Relaxed point defects in Sc8C4N (R-3m)

Each is one defect in a periodic cell, named by the atoms that it adds and removes. Nearby atoms may have rearranged, and its site needn't be the most stable one. Unless it was free, the lattice is the bulk crystal's, which may come from another functional.

One interstitial Ga atom (C20GaN5Sc40, net moment 2.6 μB), relaxed in r2SCAN with the lattice free:
66
Lattice="-6.6657 3.8529 -5.4385 -0.0007 -11.5516 0.0057 -10.0038 1.922 5.4419" pbc="T T T"
C -6.662 -7.703 -5.363
Sc -6.654 0.009 -4.302
Sc -6.659 -5.386 -4.213
Sc -8.302 -2.84 -4.22
Sc -8.657 2.693 -4.229
Ga -6.669 -7.693 -3.308
N -6.714 -3.801 -2.724
N -10.031 1.882 -2.73
Sc -3.351 -7.79 -1.266
Sc -11.72 -4.788 -1.274
Sc -5.091 -4.785 -1.267
Sc -13.31 -2.011 -1.273
Sc -6.686 -1.996 -1.3
Sc -3.384 -1.953 -1.273
Sc -11.586 0.999 -1.278
Sc -4.94 1.008 -1.273
Sc -1.711 -10.564 -1.241
Sc -8.25 -4.783 -1.226
Sc -9.993 -1.916 -1.168
Sc -8.404 1.01 -1.234
Sc -13.269 3.827 -1.236
Sc -9.975 3.761 -1.246
Sc -6.668 -7.712 -0.888
C -1.69 -8.612 -0.024
C -13.27 -5.775 -0.016
C -9.961 -5.791 -0.022
C -3.371 -5.783 -0.048
C -11.66 -2.892 -0.007
C -8.34 -2.888 -0.006
C -5.025 -2.893 -0.03
C -1.702 -2.935 -0.047
C -14.977 -2.833 -0.034
C -13.318 0.001 -0.022
C -9.998 -0.007 -0.005
C -6.682 0.015 -0.029
C -3.387 -0.012 -0.043
C -14.964 2.852 -0.04
C -11.641 2.881 -0.009
C -4.957 -8.694 0.095
C -6.666 -5.736 0.102
C -8.359 2.858 0.095
Sc -3.317 -9.665 1.188
Sc -13.318 -3.838 1.18
Sc -6.674 -3.808 1.19
Sc -3.379 -3.84 1.211
Sc -5.022 -0.998 1.227
Sc -15.012 -0.915 1.221
Sc -13.282 1.935 1.247
Sc -10.012 1.904 1.235
Sc -14.67 4.628 1.224
Sc -6.66 -9.605 1.349
Sc -11.637 -6.775 1.266
Sc -8.294 -6.786 1.349
Sc -5.035 -6.765 1.317
Sc -10.017 -3.771 1.255
Sc -11.609 -0.997 1.268
Sc -8.415 -0.998 1.274
N -6.639 -7.685 2.746
N -9.991 -1.943 2.699
N -13.297 3.83 2.722
Sc -11.613 -2.852 4.107
Sc -8.396 -2.829 4.13
Sc -8.291 -8.637 4.227
Sc -10.026 -5.736 4.199
Sc -10.003 -0.043 4.201
C -10.007 -3.828 5.407
